Relaxed structures from a DFT study of Ti(CH2)(CH3) adsorbed on Al-terminated Al3Ti(110)

They can include metastable forms and reference structures, such as a clean host or a free molecule. Learned potentials proposed many of the starting structures, and made any amorphous part.

A slab (Al66C2H5Ti19, net moment 0.4 μB), relaxed in rev-vdW-DF2 with the first 48 atoms held:
92
Lattice="10.842 0 0 -2.7105 12.9145 0 0 0 25" pbc="T T F"
Al 1.355 2.152 6
Al 4.066 2.152 6
Al 6.776 2.152 6
Al 9.487 2.152 6
Al -1.355 6.457 6
Al 1.355 6.457 6
Al 4.066 6.457 6
Al 6.776 6.457 6
Al -1.355 10.762 6
Al 1.355 10.762 6
Al 4.066 10.762 6
Al 6.776 10.762 6
Al 0 0 7.355
Ti 2.711 0 7.355
Al 5.421 0 7.355
Ti 8.132 0 7.355
Ti 0 4.305 7.355
Al 2.71 4.305 7.355
Ti 5.421 4.305 7.355
Al 8.132 4.305 7.355
Al 0 8.61 7.355
Ti 2.711 8.61 7.355
Al 5.421 8.61 7.355
Ti 8.131 8.61 7.355
Al 1.355 2.152 8.71
Al 4.066 2.152 8.71
Al 6.776 2.152 8.71
Al 9.487 2.152 8.71
Al -1.355 6.457 8.71
Al 1.355 6.457 8.71
Al 4.066 6.457 8.71
Al 6.776 6.457 8.71
Al -1.355 10.762 8.71
Al 1.355 10.762 8.71
Al 4.066 10.762 8.71
Al 6.776 10.762 8.71
Ti 0 0 10.066
Al 2.711 0 10.066
Ti 5.421 0 10.066
Al 8.132 0 10.066
Al 0 4.305 10.066
Ti 2.71 4.305 10.066
Al 5.421 4.305 10.066
Ti 8.132 4.305 10.066
Ti 0 8.61 10.066
Al 2.711 8.61 10.066
Ti 5.421 8.61 10.066
Al 8.131 8.61 10.066
Al 6.771 2.149 11.407
Al 1.353 2.154 11.409
Al 4.064 2.15 11.412
Al 9.482 2.152 11.406
Al 1.358 6.441 11.425
Al 4.059 6.445 11.424
Al 6.776 6.449 11.402
Al 9.483 6.452 11.409
Al -1.36 10.766 11.387
Al 1.35 10.785 11.406
Al 4.074 10.774 11.403
Al 6.786 10.769 11.397
Ti 2.701 8.636 12.67
Ti -0.017 4.307 12.774
Ti 5.415 4.313 12.78
Ti 8.13 8.612 12.781
Ti -0.011 12.905 12.79
Ti 5.413 12.908 12.786
Al 2.706 4.32 12.916
Al 8.117 4.291 12.948
Al 5.425 8.596 12.931
Al 10.829 0.017 12.953
Al 0.011 8.613 13.008
Al 2.702 12.885 13.005
Al -1.395 10.782 14.017
Al 6.775 10.754 14.048
Al 1.35 2.159 14.061
Al 4.055 2.154 14.064
Al 6.76 2.158 14.059
Al 9.478 2.156 14.062
Al 9.437 6.438 14.061
Al 6.784 6.452 14.053
Al 4.091 10.742 14.064
Al 1.254 6.347 14.17
Al 4.106 6.463 14.16
Al 1.326 10.79 14.192
Ti 2.475 8.534 15.168
C 2.696 6.543 15.727
H 2.743 5.494 16.059
C 1.435 10.189 16.288
H 1.109 11.214 16.534
H 2.657 7.131 16.689
H 0.647 9.516 16.682
H 2.364 10.058 16.89

A slab (Al66C2H5Ti19, net moment 0.7 μB), relaxed in rev-vdW-DF2 with the first 48 atoms held:
92
Lattice="10.842 0 0 -2.7105 12.9145 0 0 0 25" pbc="T T F"
Al 1.355 2.152 6
Al 4.066 2.152 6
Al 6.776 2.152 6
Al 9.487 2.152 6
Al -1.355 6.457 6
Al 1.355 6.457 6
Al 4.066 6.457 6
Al 6.776 6.457 6
Al -1.355 10.762 6
Al 1.355 10.762 6
Al 4.066 10.762 6
Al 6.776 10.762 6
Al 0 0 7.355
Ti 2.711 0 7.355
Al 5.421 0 7.355
Ti 8.132 0 7.355
Ti 0 4.305 7.355
Al 2.71 4.305 7.355
Ti 5.421 4.305 7.355
Al 8.132 4.305 7.355
Al 0 8.61 7.355
Ti 2.711 8.61 7.355
Al 5.421 8.61 7.355
Ti 8.131 8.61 7.355
Al 1.355 2.152 8.71
Al 4.066 2.152 8.71
Al 6.776 2.152 8.71
Al 9.487 2.152 8.71
Al -1.355 6.457 8.71
Al 1.355 6.457 8.71
Al 4.066 6.457 8.71
Al 6.776 6.457 8.71
Al -1.355 10.762 8.71
Al 1.355 10.762 8.71
Al 4.066 10.762 8.71
Al 6.776 10.762 8.71
Ti 0 0 10.066
Al 2.711 0 10.066
Ti 5.421 0 10.066
Al 8.132 0 10.066
Al 0 4.305 10.066
Ti 2.71 4.305 10.066
Al 5.421 4.305 10.066
Ti 8.132 4.305 10.066
Ti 0 8.61 10.066
Al 2.711 8.61 10.066
Ti 5.421 8.61 10.066
Al 8.131 8.61 10.066
Al 1.357 2.153 11.398
Al 4.058 2.158 11.383
Al 6.772 2.164 11.426
Al 9.49 2.16 11.393
Al -1.355 6.456 11.409
Al 1.357 6.456 11.409
Al 4.068 6.459 11.409
Al 6.778 6.457 11.417
Al -1.347 10.758 11.372
Al 1.35 10.759 11.401
Al 4.06 10.757 11.405
Al 6.776 10.757 11.46
Ti 8.127 0.008 12.69
Ti -0.003 4.289 12.788
Ti 5.415 4.288 12.796
Ti 2.716 8.619 12.781
Ti 8.144 8.622 12.788
Ti -0.001 12.911 12.774
Al 5.42 0.035 12.927
Al 8.131 12.864 12.905
Al 2.705 4.32 12.955
Al 8.122 4.268 13.013
Al 0.011 8.586 12.954
Al 5.435 8.647 13.005
Al 1.359 2.137 14.046
Al 9.515 2.128 14.047
Al 4.033 2.164 14.017
Al -1.308 10.742 14.014
Al 1.358 6.455 14.069
Al 4.074 6.458 14.06
Al 6.779 6.46 14.069
Al 9.481 6.455 14.062
Al 1.363 10.765 14.052
Al 4.045 10.758 14.074
Al 6.753 2.142 14.231
Al 6.826 10.746 14.309
Ti 5.396 12.896 15.31
C 6.852 11.725 16.126
C 6.818 1.46 16.314
H 7.886 12.069 16.3
H 6.235 0.535 16.556
H 6.199 2.294 16.674
H 7.73 1.484 16.959
H 6.508 11.11 16.98

A slab (Al66C2H5Ti19), relaxed in rev-vdW-DF2 with the first 48 atoms held:
92
Lattice="10.842 0 0 -2.7105 12.9145 0 0 0 25" pbc="T T F"
Al 1.355 2.152 6
Al 4.066 2.152 6
Al 6.776 2.152 6
Al 9.487 2.152 6
Al -1.355 6.457 6
Al 1.355 6.457 6
Al 4.066 6.457 6
Al 6.776 6.457 6
Al -1.355 10.762 6
Al 1.355 10.762 6
Al 4.066 10.762 6
Al 6.776 10.762 6
Al 0 0 7.355
Ti 2.711 0 7.355
Al 5.421 0 7.355
Ti 8.132 0 7.355
Ti 0 4.305 7.355
Al 2.71 4.305 7.355
Ti 5.421 4.305 7.355
Al 8.132 4.305 7.355
Al 0 8.61 7.355
Ti 2.711 8.61 7.355
Al 5.421 8.61 7.355
Ti 8.131 8.61 7.355
Al 1.355 2.152 8.71
Al 4.066 2.152 8.71
Al 6.776 2.152 8.71
Al 9.487 2.152 8.71
Al -1.355 6.457 8.71
Al 1.355 6.457 8.71
Al 4.066 6.457 8.71
Al 6.776 6.457 8.71
Al -1.355 10.762 8.71
Al 1.355 10.762 8.71
Al 4.066 10.762 8.71
Al 6.776 10.762 8.71
Ti 0 0 10.066
Al 2.711 0 10.066
Ti 5.421 0 10.066
Al 8.132 0 10.066
Al 0 4.305 10.066
Ti 2.71 4.305 10.066
Al 5.421 4.305 10.066
Ti 8.132 4.305 10.066
Ti 0 8.61 10.066
Al 2.711 8.61 10.066
Ti 5.421 8.61 10.066
Al 8.131 8.61 10.066
Al 1.356 2.147 11.394
Al 9.493 2.149 11.396
Al 4.062 2.177 11.424
Al 6.788 2.177 11.403
Al 1.355 6.457 11.408
Al 4.064 6.457 11.406
Al 6.775 6.457 11.407
Al 9.484 6.455 11.411
Al 1.354 10.745 11.415
Al 4.067 10.745 11.427
Al -1.354 10.765 11.406
Al 6.778 10.77 11.403
Al 5.426 0.003 12.678
Ti 2.706 8.585 12.741
Ti 2.744 0.007 12.821
Ti 8.123 0.005 12.811
Ti -0.002 4.302 12.775
Ti 5.424 4.311 12.768
Ti 8.123 8.608 12.78
Al 0.006 -0.001 12.952
Al 2.719 4.293 12.998
Al 8.126 4.308 12.963
Al -0.002 8.599 12.98
Al 5.407 8.609 12.998
Al 6.769 2.129 14.046
Al 1.344 2.15 14.024
Al 9.491 2.166 14.035
Al -1.384 10.758 14.05
Al 6.789 10.766 14.05
Al 6.775 6.444 14.06
Al 1.35 6.457 14.059
Al 4.061 6.455 14.059
Al 9.483 6.455 14.066
Al 1.29 10.757 14.12
Al 4.098 10.82 14.149
Al 4.081 2.148 14.203
Ti 2.537 12.906 15.215
C 2.691 10.908 15.726
H 2.724 9.853 16.034
C 4.271 1.553 16.378
H 3.879 2.574 16.538
H 2.62 11.477 16.702
H 3.544 0.869 16.861
H 5.237 1.543 16.947

A slab (Al66C2H5Ti19), relaxed in rev-vdW-DF2 with the first 48 atoms held:
92
Lattice="10.842 0 0 -2.7105 12.9145 0 0 0 25" pbc="T T F"
Al 1.355 2.152 6
Al 4.066 2.152 6
Al 6.776 2.152 6
Al 9.487 2.152 6
Al -1.355 6.457 6
Al 1.355 6.457 6
Al 4.066 6.457 6
Al 6.776 6.457 6
Al -1.355 10.762 6
Al 1.355 10.762 6
Al 4.066 10.762 6
Al 6.776 10.762 6
Al 0 0 7.355
Ti 2.711 0 7.355
Al 5.421 0 7.355
Ti 8.132 0 7.355
Ti 0 4.305 7.355
Al 2.71 4.305 7.355
Ti 5.421 4.305 7.355
Al 8.132 4.305 7.355
Al 0 8.61 7.355
Ti 2.711 8.61 7.355
Al 5.421 8.61 7.355
Ti 8.131 8.61 7.355
Al 1.355 2.152 8.71
Al 4.066 2.152 8.71
Al 6.776 2.152 8.71
Al 9.487 2.152 8.71
Al -1.355 6.457 8.71
Al 1.355 6.457 8.71
Al 4.066 6.457 8.71
Al 6.776 6.457 8.71
Al -1.355 10.762 8.71
Al 1.355 10.762 8.71
Al 4.066 10.762 8.71
Al 6.776 10.762 8.71
Ti 0 0 10.066
Al 2.711 0 10.066
Ti 5.421 0 10.066
Al 8.132 0 10.066
Al 0 4.305 10.066
Ti 2.71 4.305 10.066
Al 5.421 4.305 10.066
Ti 8.132 4.305 10.066
Ti 0 8.61 10.066
Al 2.711 8.61 10.066
Ti 5.421 8.61 10.066
Al 8.131 8.61 10.066
Al 4.079 2.132 11.372
Al 6.761 2.163 11.429
Al 9.467 2.161 11.405
Al 9.477 6.449 11.409
Al 1.352 6.467 11.427
Al 4.075 6.476 11.422
Al 6.773 6.465 11.396
Al -1.352 10.755 11.406
Al 1.359 10.758 11.398
Al 4.073 10.761 11.406
Al 6.78 10.77 11.416
Al 1.344 2.132 11.453
Al 2.701 4.289 12.705
Ti -0.009 12.876 12.748
Ti 8.13 0.018 12.798
Ti 0.001 4.317 12.788
Ti 2.714 8.626 12.76
Ti 8.137 8.608 12.785
Ti 5.389 4.304 12.885
Al 8.129 4.328 12.925
Al 2.719 12.871 12.913
Al 0.007 0.024 13.02
Al 0.013 8.606 12.977
Al 5.418 8.628 12.957
Al 3.962 1.957 13.967
Al 9.492 2.186 14.045
Al 6.805 6.518 14.037
Al 6.793 2.139 14.074
Al 1.405 6.403 14.107
Al -1.326 6.47 14.065
Al 4.026 6.524 14.117
Al -1.363 10.768 14.057
Al 1.353 10.753 14.054
Al 4.068 10.759 14.069
Al 6.772 10.77 14.067
Al 1.37 2.291 14.245
C 5.174 3.104 15.123
H 5.412 4.224 15.078
Ti 3.167 4.094 15.246
H 5.505 2.789 16.132
C 1.67 3.179 16.402
H 1.423 4.254 16.621
H 0.796 2.606 16.738
H 2.529 2.859 17.049

A slab (Al66C2H5Ti19), relaxed in rev-vdW-DF2 with the first 48 atoms held:
92
Lattice="10.842 0 0 -2.7105 12.9145 0 0 0 25" pbc="T T F"
Al 1.355 2.152 6
Al 4.066 2.152 6
Al 6.776 2.152 6
Al 9.487 2.152 6
Al -1.355 6.457 6
Al 1.355 6.457 6
Al 4.066 6.457 6
Al 6.776 6.457 6
Al -1.355 10.762 6
Al 1.355 10.762 6
Al 4.066 10.762 6
Al 6.776 10.762 6
Al 0 0 7.355
Ti 2.711 0 7.355
Al 5.421 0 7.355
Ti 8.132 0 7.355
Ti 0 4.305 7.355
Al 2.71 4.305 7.355
Ti 5.421 4.305 7.355
Al 8.132 4.305 7.355
Al 0 8.61 7.355
Ti 2.711 8.61 7.355
Al 5.421 8.61 7.355
Ti 8.131 8.61 7.355
Al 1.355 2.152 8.71
Al 4.066 2.152 8.71
Al 6.776 2.152 8.71
Al 9.487 2.152 8.71
Al -1.355 6.457 8.71
Al 1.355 6.457 8.71
Al 4.066 6.457 8.71
Al 6.776 6.457 8.71
Al -1.355 10.762 8.71
Al 1.355 10.762 8.71
Al 4.066 10.762 8.71
Al 6.776 10.762 8.71
Ti 0 0 10.066
Al 2.711 0 10.066
Ti 5.421 0 10.066
Al 8.132 0 10.066
Al 0 4.305 10.066
Ti 2.71 4.305 10.066
Al 5.421 4.305 10.066
Ti 8.132 4.305 10.066
Ti 0 8.61 10.066
Al 2.711 8.61 10.066
Ti 5.421 8.61 10.066
Al 8.131 8.61 10.066
Al 6.768 2.136 11.44
Al 9.496 2.139 11.408
Al 1.339 2.166 11.434
Al 4.048 2.155 11.408
Al 4.059 6.447 11.409
Al -1.345 6.472 11.414
Al 1.353 6.467 11.391
Al 6.776 6.464 11.434
Al -1.349 10.763 11.406
Al 1.358 10.768 11.413
Al 4.068 10.751 11.402
Al 6.782 10.758 11.398
Al 8.127 4.287 12.727
Ti 5.409 12.869 12.742
Ti 2.704 0.015 12.798
Ti 5.423 4.31 12.791
Ti 2.723 8.608 12.781
Ti 8.139 8.624 12.764
Ti -0.023 4.309 12.857
Al 2.712 4.318 12.936
Al 8.132 12.882 12.922
Al 5.422 0.004 12.98
Al 0.004 8.629 12.954
Al 5.44 8.597 12.984
Al 1.402 6.52 14.028
Al 9.343 1.941 14.059
Al 1.36 2.138 14.082
Al 4.069 2.169 14.06
Al 6.778 2.231 14.133
Al 6.834 6.375 14.122
Al 4.106 6.463 14.066
Al 9.47 6.528 14.091
Al 6.775 10.75 14.056
Al -1.35 10.762 14.066
Al 1.351 10.769 14.067
Al 4.059 10.763 14.054
H -0.038 4.209 15.065
C -0.244 3.081 15.158
Ti 8.664 4.213 15.327
H 0.118 2.816 16.171
C 7.54 4.358 17.07
H 6.45 4.412 17.174
H 7.899 3.447 17.6
H 7.989 5.241 17.573
